Relaxed structures: GaAs/Al0.4375Ga0.5625As0.5625P0.4375 on GaAs(001)

Each layer is strained to the substrate's lattice, and an alloy is one quasirandom cell.

A superlattice of the two layers (Al9As38Ga39P10), relaxed in r2SCAN:
96
Lattice="7.9917 0 0 0 7.9917 0 0 0 33.3991" pbc="T T T"
Ga 3.998 3.998 0.705
Ga 7.989 4.035 0.679
Ga 3.999 7.989 0.743
Ga 7.989 7.954 0.707
As 1.991 4.002 2.108
As 6 4.003 2.111
As 1.989 7.985 2.131
As 6.003 7.984 2.135
Ga 1.989 2.002 3.526
Ga 6.003 2.002 3.527
Ga 1.997 5.989 3.537
Ga 5.994 5.989 3.54
As 0 2.001 4.949
As 3.996 2.001 4.933
As 3.995 5.99 4.948
As 0 5.99 4.951
Ga 0 0 6.358
Ga 3.996 0.003 6.352
Ga 0 3.995 6.363
Ga 3.996 3.993 6.356
As 1.999 0.001 7.768
As 5.992 0.001 7.768
As 1.999 3.995 7.769
As 5.992 3.995 7.769
Ga 1.998 1.999 9.18
Ga 5.993 1.999 9.18
Ga 1.999 5.992 9.179
Ga 5.993 5.992 9.179
As 0 2.001 10.591
As 3.995 2.001 10.592
As 0 5.991 10.593
As 3.995 5.991 10.592
Ga 0 0.002 11.999
Ga 3.995 0 11.996
Ga 0 3.994 12.011
Ga 3.995 3.996 12.01
As 2 0.003 13.407
As 5.991 0.004 13.403
As 1.999 3.994 13.429
As 5.992 3.994 13.426
Ga 2.004 1.987 14.836
Ga 5.988 1.986 14.833
Ga 1.996 6.006 14.825
Ga 5.994 6.007 14.819
As 7.989 1.982 16.238
As 3.999 6.012 16.232
As 7.988 6.011 16.233
As 3.998 1.981 16.258
Ga 4 4.01 17.626
Al 7.988 3.998 17.61
Ga 3.998 7.978 17.692
Ga 7.99 7.99 17.678
As 1.99 4.002 19.011
As 6.001 4.004 19.03
P 1.992 7.984 19.008
P 6.001 7.984 19.013
Ga 5.994 1.94 20.372
Al 1.993 1.95 20.353
Ga 1.96 6.041 20.384
Ga 6.035 6.051 20.403
As 0.009 1.977 21.775
As 3.984 1.973 21.77
P 0.011 6.019 21.754
As 3.988 6.016 21.769
Al 0.005 4.053 23.097
Ga 3.995 3.998 23.153
Al 0.043 7.939 23.154
Ga 3.951 7.988 23.207
As 1.979 4.01 24.548
As 6.014 4.009 24.542
P 1.98 7.975 24.544
As 6.009 7.978 24.538
Al 1.949 1.946 25.89
Al 6.043 1.987 25.931
Al 1.997 6.045 25.933
Ga 5.993 6.005 25.969
P 0.011 1.973 27.27
As 3.987 1.977 27.267
P 0.008 6.017 27.266
P 3.989 6.016 27.266
Al 0.011 4.001 28.541
Ga 3.988 4.051 28.595
Ga 7.99 7.984 28.631
Ga 3.998 7.939 28.67
As 1.979 4.013 29.981
As 6.013 4.011 29.961
P 1.984 7.973 29.976
P 6.008 7.974 29.975
Al 1.998 1.95 31.306
Ga 5.994 1.951 31.307
Ga 1.942 6.043 31.366
Ga 6.05 6.039 31.36
As 0.001 1.983 32.714
As 3.995 1.979 32.714
As 3.998 6.011 32.716
P 7.99 6.011 32.736
